Relaxed crystal structures

LiFePO4 (Cmcm), relaxed in r2SCAN+U:
{"group": "Cmcm", "cell": {"a": 5.587, "b": 8.251, "c": 6.151}, "sites": [["Fe", "4a", 0, 0, 0], ["Li", "4c", 0, 0.6643, 0.25], ["P", "4c", 0, 0.3507, 0.25], ["O", "8f", 0, 0.2458, 0.045], ["O", "8g", 0.2218, 0.4651, 0.25]]}

FePO3F (Cmc21), relaxed in r2SCAN+U:
{"group": "Cmc2_1", "cell": {"a": 5.322, "b": 8.481, "c": 6.348}, "sites": [["Fe", "4a", 0, 0.024, 0], ["P", "4a", 0, 0.3668, 0.2229], ["O", "4a", 0, 0.2562, 0.0403], ["F", "4a", 0, 0.261, 0.4295], ["O", "8b", 0.2398, 0.4639, 0.2425]]}
